Relaxed structures from a DFT study of AlMe2Cl adsorbed on bare tetragonal W2N(001), of the β-Mo2N type

They can include metastable forms and reference structures, such as a clean host or a free molecule. Learned potentials proposed many of the starting structures, and made any amorphous part.

A slab (AlC2ClH6N32W64), relaxed in r2SCAN+rVV10 with the first 48 atoms held:
106
Lattice="12.1025 0 0 0 12.1025 0 0 0 27" pbc="T T F"
W 3.026 0 5
W 9.077 0 5
W 0 3.026 5
W 6.051 3.026 5
W 3.026 6.051 5
W 9.077 6.051 5
W 0 9.077 5
W 6.051 9.077 5
N 4.538 1.513 5.143
N 10.59 1.513 5.143
N 1.513 4.538 5.143
N 7.564 4.538 5.143
N 4.538 7.564 5.143
N 10.59 7.564 5.143
N 1.513 10.59 5.143
N 7.564 10.59 5.143
W 0 0 5.286
W 6.051 0 5.286
W 3.026 3.026 5.286
W 9.077 3.026 5.286
W 0 6.051 5.286
W 6.051 6.051 5.286
W 3.026 9.077 5.286
W 9.077 9.077 5.286
W 1.513 1.513 6.96
W 7.564 1.513 6.96
W 4.538 4.538 6.96
W 10.59 4.538 6.96
W 1.513 7.564 6.96
W 7.564 7.564 6.96
W 4.538 10.59 6.96
W 10.59 10.59 6.96
N 3.026 0 7.103
N 9.077 0 7.103
N 0 3.026 7.103
N 6.051 3.026 7.103
N 3.026 6.051 7.103
N 9.077 6.051 7.103
N 0 9.077 7.103
N 6.051 9.077 7.103
W 4.538 1.513 7.246
W 10.59 1.513 7.246
W 1.513 4.538 7.246
W 7.564 4.538 7.246
W 4.538 7.564 7.246
W 10.59 7.564 7.246
W 1.513 10.59 7.246
W 7.564 10.59 7.246
N 7.571 1.509 9.036
W 6.076 0.027 9.122
N 1.523 1.522 9.075
W 3.052 3.048 9.133
W 9.052 3.01 9.113
N 4.546 4.548 9.051
N 10.571 4.53 9.07
W 6.044 6.04 9.101
W 12.089 6.049 9.148
N 7.556 7.549 9.069
N 1.502 7.56 9.082
W 3.021 9.084 9.147
W 9.076 9.063 9.147
N 4.544 10.599 9.074
N 10.584 10.581 9.083
W 0.006 12.093 9.144
W 6.036 3.012 9.342
W 12.089 3.011 9.329
W 3.028 6.062 9.348
W 9.101 6.077 9.34
W 6.038 9.07 9.329
W 2.979 12.058 9.328
W 9.083 0.011 9.356
W 0.011 9.088 9.351
W 4.547 1.509 11.01
W 10.605 1.533 10.976
W 1.478 4.528 10.959
W 7.55 4.535 11.048
W 4.566 7.567 10.973
W 10.596 7.565 10.975
W 1.52 10.595 10.992
W 7.55 10.557 10.961
W 1.472 1.477 11.076
W 4.5 4.45 11.133
W 10.68 4.589 11.073
W 1.543 7.552 11.083
W 7.619 7.673 11.073
W 4.493 10.554 11.078
W 10.574 10.622 11.085
W 7.473 1.534 11.165
N 9.148 3.016 11.239
N 6.042 6.112 11.226
N 2.945 2.996 11.291
N 6.044 12.028 11.271
N 0.026 6.096 11.399
N 3.008 9.069 11.385
N 9.13 9.105 11.4
N 12.099 12.079 11.384
Al 6.18 3.097 12.723
C 7.677 4.618 13.357
C 7.429 1.511 13.528
H 8.745 4.449 13.513
H 7.437 5.662 13.562
H 7.223 0.447 13.655
Cl 4.53 4.321 13.74
H 8.441 1.736 13.871
H 7.22 4.104 14.226
H 6.782 1.945 14.328

A slab (AlC2ClH6N32W64), relaxed in r2SCAN+rVV10 with the first 48 atoms held:
106
Lattice="12.1025 0 0 0 12.1025 0 0 0 27" pbc="T T F"
W 3.026 0 5
W 9.077 0 5
W 0 3.026 5
W 6.051 3.026 5
W 3.026 6.051 5
W 9.077 6.051 5
W 0 9.077 5
W 6.051 9.077 5
N 4.538 1.513 5.143
N 10.59 1.513 5.143
N 1.513 4.538 5.143
N 7.564 4.538 5.143
N 4.538 7.564 5.143
N 10.59 7.564 5.143
N 1.513 10.59 5.143
N 7.564 10.59 5.143
W 0 0 5.286
W 6.051 0 5.286
W 3.026 3.026 5.286
W 9.077 3.026 5.286
W 0 6.051 5.286
W 6.051 6.051 5.286
W 3.026 9.077 5.286
W 9.077 9.077 5.286
W 1.513 1.513 6.96
W 7.564 1.513 6.96
W 4.538 4.538 6.96
W 10.59 4.538 6.96
W 1.513 7.564 6.96
W 7.564 7.564 6.96
W 4.538 10.59 6.96
W 10.59 10.59 6.96
N 3.026 0 7.103
N 9.077 0 7.103
N 0 3.026 7.103
N 6.051 3.026 7.103
N 3.026 6.051 7.103
N 9.077 6.051 7.103
N 0 9.077 7.103
N 6.051 9.077 7.103
W 4.538 1.513 7.246
W 10.59 1.513 7.246
W 1.513 4.538 7.246
W 7.564 4.538 7.246
W 4.538 7.564 7.246
W 10.59 7.564 7.246
W 1.513 10.59 7.246
W 7.564 10.59 7.246
N 7.554 1.519 9.021
W 6.085 0.01 9.121
N 1.5 1.508 9.069
W 3.018 3.029 9.145
W 9.06 2.987 9.134
N 4.538 4.54 9.082
N 10.58 4.517 9.077
W 0 6.033 9.144
W 6.049 6.058 9.142
N 1.524 7.557 9.077
N 7.569 7.574 9.069
W 3.046 9.08 9.146
W 9.098 9.087 9.128
N 4.561 10.6 9.077
N 10.585 10.592 9.074
W 12.084 12.082 9.124
W 9.067 0.022 9.331
W 0.017 3.04 9.346
W 3.025 6.05 9.348
W 9.089 6.059 9.328
W 0.011 9.06 9.33
W 6.039 9.063 9.35
W 3.019 12.1 9.328
W 6.051 3.027 9.353
W 4.516 1.494 10.964
W 10.609 1.518 11.049
W 1.513 4.539 10.975
W 7.578 4.571 10.963
W 4.543 7.565 10.976
W 10.589 7.564 10.98
W 1.508 10.595 10.973
W 1.586 1.536 11.071
W 4.557 4.516 11.082
W 10.627 4.612 11.078
W 7.543 7.486 11.07
W 1.494 7.579 11.079
W 4.441 10.543 11.079
W 7.573 10.606 11.077
W 10.537 10.624 11.113
W 7.616 1.477 11.157
N 5.971 0.002 11.25
N 9.076 3.105 11.27
N 9.082 8.999 11.276
N 0.064 12.093 11.265
N 3.034 3.052 11.388
N 6.02 6.041 11.387
N 0.034 6.065 11.389
N 2.999 9.035 11.393
Al 9.013 12.097 12.734
C 7.505 10.529 13.386
C 7.512 1.516 13.452
Cl 10.66 1.502 13.591
H 7.651 9.459 13.55
H 6.462 1.304 13.661
H 7.731 2.561 13.679
H 6.489 10.808 13.68
H 8.136 10.946 14.208
H 8.04 0.999 14.281

A slab (AlC2ClH6N32W64), relaxed in r2SCAN+rVV10 with the first 48 atoms held:
106
Lattice="12.1025 0 0 0 12.1025 0 0 0 27" pbc="T T F"
W 3.026 0 5
W 9.077 0 5
W 0 3.026 5
W 6.051 3.026 5
W 3.026 6.051 5
W 9.077 6.051 5
W 0 9.077 5
W 6.051 9.077 5
N 4.538 1.513 5.143
N 10.59 1.513 5.143
N 1.513 4.538 5.143
N 7.564 4.538 5.143
N 4.538 7.564 5.143
N 10.59 7.564 5.143
N 1.513 10.59 5.143
N 7.564 10.59 5.143
W 0 0 5.286
W 6.051 0 5.286
W 3.026 3.026 5.286
W 9.077 3.026 5.286
W 0 6.051 5.286
W 6.051 6.051 5.286
W 3.026 9.077 5.286
W 9.077 9.077 5.286
W 1.513 1.513 6.96
W 7.564 1.513 6.96
W 4.538 4.538 6.96
W 10.59 4.538 6.96
W 1.513 7.564 6.96
W 7.564 7.564 6.96
W 4.538 10.59 6.96
W 10.59 10.59 6.96
N 3.026 0 7.103
N 9.077 0 7.103
N 0 3.026 7.103
N 6.051 3.026 7.103
N 3.026 6.051 7.103
N 9.077 6.051 7.103
N 0 9.077 7.103
N 6.051 9.077 7.103
W 4.538 1.513 7.246
W 10.59 1.513 7.246
W 1.513 4.538 7.246
W 7.564 4.538 7.246
W 4.538 7.564 7.246
W 10.59 7.564 7.246
W 1.513 10.59 7.246
W 7.564 10.59 7.246
N 4.546 10.586 9.037
W 0.026 0.022 9.132
N 1.52 1.523 9.051
N 7.545 1.504 9.07
W 3.018 3.014 9.101
W 9.063 3.023 9.148
N 4.53 4.524 9.069
N 10.579 4.534 9.082
W 6.051 6.037 9.147
W 12.098 6.059 9.147
N 1.519 7.573 9.075
N 7.559 7.556 9.083
W 3.051 9.104 9.123
W 9.083 9.068 9.144
N 10.6 10.599 9.075
W 6.027 12.087 9.112
W 0.002 3.037 9.348
W 6.076 3.052 9.34
W 3.012 6.045 9.329
W 12.056 9.033 9.328
W 3.011 12.088 9.342
W 9.065 12.089 9.329
W 9.088 6.062 9.351
W 6.057 9.087 9.356
W 4.525 1.51 11.046
W 10.556 1.502 10.959
W 1.54 4.542 10.972
W 7.57 4.54 10.975
W 4.524 7.531 10.962
W 10.596 7.569 10.991
W 1.522 10.587 11.011
W 7.579 10.611 10.975
W 1.478 1.426 11.133
W 7.655 1.563 11.073
W 10.62 4.526 11.083
W 4.593 4.647 11.073
W 1.468 7.529 11.078
W 7.548 7.596 11.085
W 10.549 10.553 11.076
N 3.017 3.089 11.226
W 4.448 10.611 11.165
N 6.122 12.094 11.238
N 3.019 9.002 11.275
N 12.023 12.074 11.289
N 9.103 3.07 11.399
N 12.084 6.044 11.385
N 6.104 6.079 11.401
N 9.073 9.053 11.383
Al 3.157 0.072 12.723
C 4.648 1.601 13.354
H 5.719 1.449 13.508
C 4.415 10.595 13.529
H 4.393 2.643 13.558
Cl 1.504 1.294 13.74
H 4.22 9.53 13.66
H 5.426 10.831 13.867
H 4.202 1.081 14.224
H 3.766 11.025 14.331

A slab (AlC2ClH6N32W64), relaxed in r2SCAN+rVV10 with the first 48 atoms held:
106
Lattice="12.1025 0 0 0 12.1025 0 0 0 27" pbc="T T F"
W 3.026 0 5
W 9.077 0 5
W 0 3.026 5
W 6.051 3.026 5
W 3.026 6.051 5
W 9.077 6.051 5
W 0 9.077 5
W 6.051 9.077 5
N 4.538 1.513 5.143
N 10.59 1.513 5.143
N 1.513 4.538 5.143
N 7.564 4.538 5.143
N 4.538 7.564 5.143
N 10.59 7.564 5.143
N 1.513 10.59 5.143
N 7.564 10.59 5.143
W 0 0 5.286
W 6.051 0 5.286
W 3.026 3.026 5.286
W 9.077 3.026 5.286
W 0 6.051 5.286
W 6.051 6.051 5.286
W 3.026 9.077 5.286
W 9.077 9.077 5.286
W 1.513 1.513 6.96
W 7.564 1.513 6.96
W 4.538 4.538 6.96
W 10.59 4.538 6.96
W 1.513 7.564 6.96
W 7.564 7.564 6.96
W 4.538 10.59 6.96
W 10.59 10.59 6.96
N 3.026 0 7.103
N 9.077 0 7.103
N 0 3.026 7.103
N 6.051 3.026 7.103
N 3.026 6.051 7.103
N 9.077 6.051 7.103
N 0 9.077 7.103
N 6.051 9.077 7.103
W 4.538 1.513 7.246
W 10.59 1.513 7.246
W 1.513 4.538 7.246
W 7.564 4.538 7.246
W 4.538 7.564 7.246
W 10.59 7.564 7.246
W 1.513 10.59 7.246
W 7.564 10.59 7.246
N 7.555 1.506 9.049
W 6.066 0.006 9.114
N 1.499 1.502 9.078
W 3.023 3.034 9.144
W 9.055 3.005 9.133
N 4.545 4.546 9.084
N 10.579 4.527 9.076
W 0.004 6.046 9.146
W 6.055 6.064 9.146
N 1.52 7.567 9.082
N 7.57 7.58 9.065
W 3.037 9.08 9.148
W 9.085 9.086 9.091
N 4.551 10.596 9.068
N 10.582 10.575 9.059
W 12.075 12.074 9.143
W 3.032 0.012 9.33
W 9.091 0.014 9.336
W 6.048 3.015 9.35
W 0.043 3.064 9.331
W 9.091 6.06 9.329
W 6.021 9.046 9.338
W 3.018 6.043 9.351
W -0.001 9.07 9.352
W 4.528 1.492 10.976
W 10.599 1.535 10.991
W 1.51 4.535 10.989
W 7.575 4.562 10.965
W 4.53 7.557 10.977
W 10.561 7.564 10.97
W 1.541 10.598 10.963
W 7.571 10.585 11.037
W 7.647 1.527 11.127
W 1.559 1.559 11.078
W 4.555 4.509 11.086
W 10.641 4.583 11.079
W 7.512 7.457 11.07
W 1.489 7.578 11.084
W 4.454 10.543 11.071
W 10.618 10.715 11.144
N 5.987 0.014 11.245
N 9.089 9.019 11.213
N 0.086 0.044 11.306
N 9.106 3.101 11.293
N 3.036 3.053 11.383
N 6.005 6.022 11.396
N 0.026 6.067 11.383
N 3.004 9.038 11.397
Al 8.888 11.954 12.807
H 7.412 2.21 13.206
C 7.405 10.418 13.347
H 7.56 9.344 13.472
H 6.354 10.654 13.529
C 8.014 1.416 13.714
Cl 10.613 10.79 13.737
H 8.805 1.995 14.197
H 7.915 10.826 14.24
H 7.313 1.033 14.458

A slab (AlC2ClH6N32W64), relaxed in rev-vdW-DF2 with the first 48 atoms held:
106
Lattice="12.1522 0 0 0 12.1522 0 0 0 27.1107" pbc="T T F"
W 3.038 0 5.021
W 9.114 0 5.021
W 0 3.038 5.021
W 6.076 3.038 5.021
W 3.038 6.076 5.021
W 9.114 6.076 5.021
W 0 9.114 5.021
W 6.076 9.114 5.021
N 4.557 1.519 5.164
N 10.633 1.519 5.164
N 1.519 4.557 5.164
N 7.595 4.557 5.164
N 4.557 7.595 5.164
N 10.633 7.595 5.164
N 1.519 10.633 5.164
N 7.595 10.633 5.164
W 0 0 5.308
W 6.076 0 5.308
W 3.038 3.038 5.308
W 9.114 3.038 5.308
W 0 6.076 5.308
W 6.076 6.076 5.308
W 3.038 9.114 5.308
W 9.114 9.114 5.308
W 1.519 1.519 6.989
W 7.595 1.519 6.989
W 4.557 4.557 6.989
W 10.633 4.557 6.989
W 1.519 7.595 6.989
W 7.595 7.595 6.989
W 4.557 10.633 6.989
W 10.633 10.633 6.989
N 3.038 0 7.132
N 9.114 0 7.132
N 0 3.038 7.132
N 6.076 3.038 7.132
N 3.038 6.076 7.132
N 9.114 6.076 7.132
N 0 9.114 7.132
N 6.076 9.114 7.132
W 4.557 1.519 7.276
W 10.633 1.519 7.276
W 1.519 4.557 7.276
W 7.595 4.557 7.276
W 4.557 7.595 7.276
W 10.633 7.595 7.276
W 1.519 10.633 7.276
W 7.595 10.633 7.276
N 1.51 1.516 9.113
N 7.587 1.524 9.066
N 10.627 4.541 9.12
N 4.558 4.556 9.123
N 1.527 7.589 9.119
N 7.597 7.603 9.112
N 4.574 10.639 9.119
N 10.628 10.635 9.115
W 6.105 0.009 9.169
W 3.035 3.041 9.181
W 9.099 3.006 9.177
W 0 6.062 9.182
W 6.073 6.078 9.179
W 3.053 9.116 9.183
W 9.133 9.122 9.173
W 12.136 12.133 9.172
W 9.106 0.025 9.367
W 0.014 3.05 9.387
W 6.079 3.036 9.395
W 3.038 6.074 9.39
W 9.124 6.083 9.373
W 0.009 9.101 9.375
W 6.066 9.101 9.389
W 3.032 12.15 9.373
W 4.533 1.506 11.028
W 1.521 4.557 11.037
W 7.605 4.587 11.027
W 4.561 7.594 11.037
W 10.635 7.593 11.043
W 1.517 10.634 11.037
W 1.583 1.539 11.126
W 10.652 1.527 11.102
W 4.573 4.538 11.137
W 10.667 4.621 11.132
W 7.577 7.526 11.124
W 1.504 7.607 11.132
W 4.474 10.593 11.132
W 7.603 10.645 11.13
W 7.638 1.482 11.211
W 10.583 10.671 11.165
N 6.001 0 11.305
N 9.11 3.107 11.318
N 9.123 9.042 11.327
N 0.061 12.141 11.318
N 3.043 3.06 11.422
N 0.03 6.085 11.424
N 6.05 6.069 11.421
N 3.019 9.079 11.427
Al 9.055 12.143 12.797
C 7.51 10.549 13.438
C 7.541 1.518 13.515
Cl 10.712 1.532 13.643
H 7.656 9.471 13.607
H 6.482 1.304 13.721
H 7.762 2.57 13.742
H 6.483 10.829 13.726
H 8.141 10.977 14.265
H 8.07 0.994 14.351

A slab (AlC2ClH6N32W64), relaxed in vdW-DF2 with the first 48 atoms held:
106
Lattice="12.4571 0 0 0 12.4571 0 0 0 27.7911" pbc="T T F"
W 3.115 0 5.146
W 9.343 0 5.146
W 0 3.115 5.146
W 6.228 3.115 5.146
W 3.115 6.228 5.146
W 9.343 6.228 5.146
W 0 9.343 5.146
W 6.228 9.343 5.146
N 4.671 1.557 5.294
N 10.9 1.557 5.294
N 1.557 4.671 5.294
N 7.786 4.671 5.294
N 4.671 7.786 5.294
N 10.9 7.786 5.294
N 1.557 10.9 5.294
N 7.786 10.9 5.294
W 0 0 5.441
W 6.228 0 5.441
W 3.115 3.115 5.441
W 9.343 3.115 5.441
W 0 6.228 5.441
W 6.228 6.228 5.441
W 3.115 9.343 5.441
W 9.343 9.343 5.441
W 1.557 1.557 7.164
W 7.786 1.557 7.164
W 4.671 4.671 7.164
W 10.9 4.671 7.164
W 1.557 7.786 7.164
W 7.786 7.786 7.164
W 4.671 10.9 7.164
W 10.9 10.9 7.164
N 3.115 0 7.311
N 9.343 0 7.311
N 0 3.115 7.311
N 6.228 3.115 7.311
N 3.115 6.228 7.311
N 9.343 6.228 7.311
N 0 9.343 7.311
N 6.228 9.343 7.311
W 4.671 1.557 7.458
W 10.9 1.557 7.458
W 1.557 4.671 7.458
W 7.786 4.671 7.458
W 4.671 7.786 7.458
W 10.9 7.786 7.458
W 1.557 10.9 7.458
W 7.786 10.9 7.458
W 12.455 0.017 9.266
N 7.769 1.553 9.319
W 6.253 12.452 9.293
N 1.542 1.554 9.351
W 3.109 3.127 9.405
W 9.321 3.088 9.437
N 4.673 4.669 9.365
N 10.901 4.657 9.358
W 0.015 6.231 9.372
W 6.218 6.222 9.377
N 1.575 7.79 9.359
N 7.783 7.804 9.353
W 3.13 9.341 9.408
W 9.337 9.341 9.416
N 4.709 10.915 9.361
N 10.93 10.925 9.388
W 9.378 0.063 9.639
W 9.348 6.225 9.642
W 3.125 0.013 9.652
W 6.273 3.142 9.686
W 0.069 3.177 9.667
W 3.12 6.237 9.683
W 6.212 9.338 9.694
W 12.434 9.333 9.666
W 4.724 1.499 11.295
W 11.038 1.499 11.35
W 1.525 4.719 11.338
W 7.756 4.744 11.324
W 4.697 7.744 11.322
W 10.942 7.732 11.334
W 1.486 10.981 11.291
N 0.071 0.009 11.438
W 1.771 1.698 11.426
W 4.681 4.627 11.438
W 10.895 4.693 11.419
W 7.802 7.721 11.418
W 1.539 7.84 11.43
W 4.439 10.781 11.429
N 6.18 0.031 11.479
W 7.982 1.613 11.524
W 10.613 10.745 11.483
W 7.654 10.96 11.456
N 9.365 3.252 11.671
N 0.024 6.22 11.69
N 6.19 6.233 11.701
N 9.286 9.156 11.709
N 3.19 3.193 11.769
N 3.035 9.266 11.762
Al 9.449 0.064 13.093
C 7.079 10.613 13.633
H 6.03 10.282 13.687
C 7.861 1.559 13.892
H 6.795 1.385 14.047
Cl 11.162 1.505 13.982
H 7.678 9.803 14.061
H 8.129 2.57 14.202
H 7.142 11.472 14.305
H 8.332 0.923 14.674
